Relaxed crystal structures

TlAgTe2 (P4/nmm), relaxed in r2SCAN:
{"group": "P4/nmm", "origin": 2, "cell": {"a": 4.393, "c": 12.644}, "sites": [["Tl", "2c", 0.25, 0.25, 0.2639], ["Ag", "2a", 0.75, 0.25, 0], ["Te", "2b", 0.75, 0.25, 0.5], ["Te", "2c", 0.25, 0.25, 0.8532]]}

AuAlS2 (P63/mmc), relaxed in r2SCAN+rVV10:
{"group": "P6_3/mmc", "cell": {"a": 3.518, "c": 14.278}, "sites": [["Au", "2c", "1/3", "2/3", 0.25], ["Al", "2a", 0, 0, 0], ["S", "4f", "1/3", "2/3", 0.0892]]}

AuAlSe2 (P42/m), relaxed in r2SCAN+rVV10:
{"group": "P4_2/m", "cell": {"a": 5.921, "c": 6.271}, "sites": [["Au", "2c", 0, 0.5, 0], ["Al", "2e", 0, 0, 0.25], ["Se", "4j", 0.2571, 0.18, 0]]}
